Relaxed structures: P6/mmm TiB2(0001) on P63mc GaN(10-10)

10 cells of TiB2(0001) on 5 of GaN(10-10), with [14-50] along [2-423]; the film is strained by +4.9% and −0.9% in the plane and −0.2% along its normal. The learned potential PET-MAD placed the film on the substrate, for up to three pairs of terminations. DFT then relaxed up to 6 Å on each side of the interface, with the rest of the substrate held and the rest of the film rigid, and the same atoms of each slab alone.

The interface (80 B, 70 Ga, 70 N and 40 Ti atoms), relaxed in r2SCAN+rVV10:
260
Lattice="-6.3647 5.1828 0 -3.1824 -10.3655 0 0 0 44.8" pbc="T T F"
N -6.364 -7.141 7.157
N -3.182 -7.141 7.157
N -6.364 -1.958 7.157
N -3.182 -1.958 7.157
N -6.364 3.224 7.157
Ga -6.366 -5.351 7.421
Ga -3.183 -5.351 7.421
Ga -6.366 -0.168 7.421
Ga -3.183 -0.168 7.421
Ga -6.366 5.015 7.421
Ga -4.772 -7.76 7.962
N -7.957 -4.525 8.036
N -4.774 -4.525 8.036
N -1.592 -4.525 8.036
Ga -7.954 -2.578 7.962
Ga -4.772 -2.578 7.962
Ga -1.59 -2.578 7.962
N -4.774 0.658 8.036
N -1.592 0.658 8.036
Ga -4.772 2.605 7.962
N -4.773 -7.143 9.882
Ga -7.957 -5.203 9.936
Ga -4.774 -5.203 9.936
N -7.955 -1.96 9.882
N -4.773 -1.96 9.882
N -1.59 -1.96 9.882
Ga -7.957 -0.02 9.936
Ga -4.774 -0.02 9.936
Ga -1.592 -0.02 9.936
N -4.773 3.223 9.882
N -3.184 -9.719 10.8
Ga -6.364 -7.76 10.79
Ga -3.181 -7.76 10.79
N -6.367 -4.537 10.8
N -3.184 -4.537 10.8
Ga -6.363 -2.577 10.79
Ga -3.181 -2.577 10.79
N -6.367 0.646 10.8
N -3.184 0.646 10.8
Ga -6.364 2.605 10.79
N -6.365 -7.135 12.639
N -3.182 -7.135 12.639
Ga -6.365 -5.183 12.639
Ga -3.182 -5.183 12.639
N -6.365 -1.953 12.639
N -3.182 -1.953 12.639
Ga -6.365 0 12.639
Ga -3.182 0 12.639
Ga 0 0 12.639
N -6.365 3.23 12.639
Ga -4.774 -7.774 13.557
N -7.956 -4.544 13.557
N -4.774 -4.544 13.557
N -1.591 -4.544 13.557
Ga -7.956 -2.592 13.557
Ga -4.774 -2.592 13.557
Ga -1.591 -2.592 13.557
N -4.774 0.639 13.557
N -1.591 0.639 13.557
Ga -4.774 2.591 13.557
N -4.774 -7.135 15.395
Ga -7.956 -5.183 15.395
Ga -4.774 -5.183 15.395
Ga -1.591 -5.183 15.395
N -7.956 -1.953 15.395
N -4.774 -1.953 15.395
N -1.591 -1.953 15.395
Ga -4.774 0 15.395
Ga -1.591 0 15.395
N -4.774 3.23 15.395
N -3.182 -9.727 16.313
Ga -3.182 -7.774 16.313
N -6.365 -4.544 16.313
N -3.182 -4.544 16.313
Ga -6.365 -2.592 16.313
Ga -3.182 -2.592 16.313
N -6.365 0.639 16.313
N -3.182 0.639 16.313
Ga -6.365 2.591 16.313
Ga -3.182 2.591 16.313
N -6.365 -7.135 18.151
N -3.182 -7.135 18.151
Ga -6.365 -5.183 18.151
Ga -3.182 -5.183 18.151
N -6.365 -1.953 18.151
N -3.182 -1.953 18.151
Ga -6.365 0 18.151
Ga -3.182 0 18.151
Ga 0 0 18.151
N -6.365 3.23 18.151
Ga -4.774 -7.774 19.069
N -7.956 -4.544 19.069
N -4.774 -4.544 19.069
N -1.591 -4.544 19.069
Ga -7.956 -2.592 19.069
Ga -4.774 -2.592 19.069
Ga -1.591 -2.592 19.069
N -4.774 0.639 19.069
N -1.591 0.639 19.069
Ga -4.774 2.591 19.069
N -4.765 -7.124 20.885
Ga -7.953 -5.175 20.918
Ga -4.753 -5.18 20.915
N -7.944 -1.937 20.881
N -4.765 -1.934 20.865
N -1.592 -1.947 20.871
Ga -7.95 0.007 20.941
Ga -4.775 0.01 20.928
Ga -1.609 0.006 20.913
N -4.785 3.24 20.886
N -3.197 -9.701 21.802
Ga -6.367 -7.759 21.783
Ga -3.169 -7.755 21.797
N -6.34 -4.522 21.82
Ga -6.345 -2.578 21.769
Ga -3.183 -2.586 21.765
Ga -6.377 2.595 21.791
N -3.175 -4.539 21.898
N -6.353 0.645 21.915
N -3.199 0.661 21.87
N -3.172 -1.882 23.524
N -6.365 -7.085 23.557
N -3.121 -7.148 23.617
N -6.306 -1.959 23.57
Ga -0.097 0.074 23.643
N -6.475 3.294 23.563
Ga -6.28 -5.145 23.664
Ga -3.153 -5.218 23.773
Ga -6.335 -0.011 23.781
Ga -3.206 0.092 23.752
N -7.956 -4.677 24.52
Ga -4.781 -7.628 24.592
Ga -7.841 -2.675 24.566
Ga -4.673 -2.462 24.553
Ga -1.673 -2.531 24.569
Ga -4.866 3.113 24.584
N -1.605 0.706 24.681
N -4.767 -4.576 24.848
N -1.59 -4.631 24.835
N -4.734 0.48 25.047
Ti -8.008 -4.907 26.537
Ti -2.841 -3.922 26.615
Ti -3.669 -0.766 26.606
Ti -6.408 0.285 26.614
Ti -4.533 -9.107 26.664
Ti -5.097 -5.932 26.665
Ti -5.804 -2.913 26.746
Ti -2.31 -6.945 26.781
Ti -0.629 -1.811 26.793
Ti -4.2 2.188 26.753
B -2.82 -8.732 28.194
B -5.674 -7.707 28.209
B -3.987 -7.352 28.221
B -6.824 -6.326 28.179
B -3.456 -5.602 28.213
B -1.743 -5.259 28.211
B -6.319 -4.602 28.184
B -4.607 -4.234 28.205
B -1.215 -3.55 28.207
B -7.496 -3.204 28.215
B -4.083 -2.518 28.193
B -2.384 -2.18 28.197
B -6.954 -1.475 28.208
B -5.255 -1.141 28.195
B -1.86 -0.461 28.178
B -0.141 -0.092 28.191
B -4.728 0.562 28.24
B -3.016 0.907 28.208
B -5.879 1.967 28.227
B -5.326 3.703 28.227
Ti -4.507 -9.09 29.805
Ti -2.284 -7.005 29.809
Ti -5.149 -5.968 29.805
Ti -8.002 -4.936 29.807
Ti -2.914 -3.892 29.802
Ti -5.779 -2.867 29.804
Ti -0.687 -1.822 29.809
Ti -3.554 -0.799 29.802
Ti -6.417 0.243 29.812
Ti -4.179 2.316 29.811
B -2.812 -8.738 31.404
B -5.676 -7.701 31.404
B -3.973 -7.356 31.403
B -6.837 -6.319 31.403
B -3.448 -5.628 31.404
B -1.745 -5.282 31.403
B -6.313 -4.591 31.404
B -4.609 -4.246 31.403
B -1.221 -3.555 31.404
B -7.473 -3.209 31.403
B -4.085 -2.518 31.404
B -2.382 -2.173 31.403
B -6.949 -1.482 31.404
B -5.246 -1.136 31.403
B -1.857 -0.445 31.404
B -0.154 -0.1 31.403
B -4.721 0.591 31.404
B -3.018 0.937 31.403
B -5.882 1.973 31.403
B -5.358 3.701 31.404
Ti -4.506 -9.083 33.011
Ti -2.278 -7.01 33.011
Ti -5.142 -5.974 33.011
Ti -8.007 -4.937 33.011
Ti -2.915 -3.901 33.011
Ti -5.779 -2.864 33.011
Ti -0.687 -1.827 33.011
Ti -3.551 -0.791 33.011
Ti -6.415 0.246 33.011
Ti -4.188 2.319 33.011
B -2.811 -8.738 34.609
B -5.676 -7.702 34.609
B -3.974 -7.356 34.608
B -6.839 -6.319 34.608
B -3.448 -5.629 34.609
B -1.747 -5.283 34.608
B -6.312 -4.592 34.609
B -4.611 -4.246 34.608
B -1.22 -3.555 34.609
B -7.475 -3.21 34.608
B -4.084 -2.519 34.609
B -2.383 -2.173 34.608
B -6.948 -1.482 34.609
B -5.247 -1.136 34.608
B -1.857 -0.446 34.609
B -0.156 -0.1 34.608
B -4.721 0.591 34.609
B -3.02 0.937 34.608
B -5.884 1.973 34.608
B -5.357 3.7 34.609
Ti -4.508 -9.085 36.237
Ti -2.28 -7.012 36.237
Ti -5.144 -5.976 36.237
Ti -8.008 -4.939 36.237
Ti -2.916 -3.903 36.237
Ti -5.78 -2.866 36.237
Ti -0.689 -1.83 36.237
Ti -3.553 -0.793 36.237
Ti -6.417 0.243 36.237
Ti -4.189 2.317 36.237
B -2.808 -8.738 37.699
B -5.672 -7.701 37.699
B -3.983 -7.359 37.698
B -6.847 -6.323 37.698
B -3.444 -5.628 37.699
B -1.755 -5.286 37.698
B -6.308 -4.592 37.699
B -4.619 -4.25 37.698
B -1.216 -3.555 37.699
B -7.483 -3.213 37.698
B -4.081 -2.519 37.699
B -2.392 -2.176 37.698
B -6.945 -1.482 37.699
B -5.256 -1.14 37.698
B -1.853 -0.446 37.699
B -0.164 -0.103 37.698
B -4.717 0.591 37.699
B -3.028 0.933 37.698
B -5.892 1.97 37.698
B -5.354 3.701 37.699

The strained slab of P6/mmm TiB2(0001) alone (80 B and 40 Ti atoms), relaxed in r2SCAN+rVV10:
120
Lattice="-6.3647 5.1828 0 -3.1824 -10.3655 0 0 0 25.6" pbc="T T F"
Ti -4.494 -9.044 7.314
Ti -2.266 -6.97 7.314
Ti -5.13 -5.934 7.314
Ti -7.994 -4.897 7.314
Ti -2.902 -3.861 7.314
Ti -5.766 -2.824 7.314
Ti -0.675 -1.788 7.314
Ti -3.538 -0.751 7.314
Ti -6.403 0.285 7.314
Ti -4.175 2.359 7.314
B -2.8 -8.699 8.822
B -5.663 -7.663 8.822
B -3.96 -7.315 8.822
B -6.824 -6.278 8.822
B -3.436 -5.59 8.822
B -1.732 -5.241 8.822
B -6.3 -4.553 8.822
B -4.596 -4.205 8.822
B -1.208 -3.517 8.822
B -7.461 -3.168 8.822
B -4.072 -2.48 8.822
B -2.369 -2.132 8.822
B -6.936 -1.444 8.822
B -5.233 -1.095 8.822
B -1.845 -0.407 8.822
B -0.141 -0.059 8.822
B -4.709 0.63 8.822
B -3.005 0.978 8.822
B -5.869 2.014 8.822
B -5.345 3.739 8.822
Ti -4.493 -9.043 10.429
Ti -2.266 -6.97 10.429
Ti -5.13 -5.934 10.429
Ti -7.994 -4.897 10.429
Ti -2.902 -3.861 10.429
Ti -5.766 -2.824 10.429
Ti -0.674 -1.788 10.429
Ti -3.539 -0.751 10.429
Ti -6.403 0.285 10.429
Ti -4.175 2.359 10.429
B -2.799 -8.698 12.03
B -5.663 -7.661 12.03
B -3.96 -7.316 12.029
B -6.824 -6.279 12.029
B -3.436 -5.588 12.03
B -1.732 -5.243 12.029
B -6.3 -4.552 12.03
B -4.596 -4.206 12.029
B -1.208 -3.515 12.03
B -7.461 -3.17 12.029
B -4.072 -2.479 12.03
B -2.369 -2.133 12.029
B -6.936 -1.442 12.03
B -5.233 -1.097 12.029
B -1.844 -0.406 12.03
B -0.141 -0.06 12.029
B -4.708 0.631 12.03
B -3.005 0.977 12.029
B -5.869 2.013 12.029
B -5.345 3.741 12.03
Ti -4.493 -9.044 13.636
Ti -2.265 -6.971 13.636
Ti -5.13 -5.934 13.636
Ti -7.994 -4.897 13.636
Ti -2.902 -3.861 13.636
Ti -5.766 -2.824 13.636
Ti -0.674 -1.788 13.636
Ti -3.538 -0.751 13.636
Ti -6.402 0.285 13.636
Ti -4.175 2.358 13.636
B -2.799 -8.699 15.234
B -5.663 -7.662 15.234
B -3.962 -7.316 15.234
B -6.826 -6.28 15.234
B -3.435 -5.589 15.234
B -1.734 -5.243 15.234
B -6.299 -4.552 15.234
B -4.598 -4.206 15.234
B -1.207 -3.516 15.234
B -7.462 -3.17 15.234
B -4.071 -2.479 15.234
B -2.37 -2.133 15.234
B -6.935 -1.443 15.234
B -5.235 -1.097 15.234
B -1.844 -0.406 15.234
B -0.143 -0.06 15.234
B -4.708 0.63 15.234
B -3.007 0.976 15.234
B -5.871 2.013 15.234
B -5.344 3.74 15.234
Ti -4.495 -9.046 16.863
Ti -2.267 -6.973 16.863
Ti -5.131 -5.936 16.863
Ti -7.995 -4.9 16.863
Ti -2.904 -3.863 16.863
Ti -5.768 -2.826 16.863
Ti -0.676 -1.79 16.863
Ti -3.54 -0.753 16.863
Ti -6.404 0.283 16.863
Ti -4.176 2.356 16.863
B -2.795 -8.698 18.324
B -5.659 -7.662 18.324
B -3.97 -7.319 18.323
B -6.834 -6.283 18.323
B -3.431 -5.589 18.324
B -1.742 -5.246 18.323
B -6.295 -4.552 18.324
B -4.606 -4.21 18.323
B -1.204 -3.516 18.324
B -7.471 -3.173 18.323
B -4.068 -2.479 18.324
B -2.379 -2.137 18.323
B -6.932 -1.442 18.324
B -5.243 -1.1 18.323
B -1.84 -0.406 18.324
B -0.151 -0.064 18.323
B -4.704 0.631 18.324
B -3.015 0.973 18.323
B -5.879 2.01 18.323
B -5.341 3.74 18.324
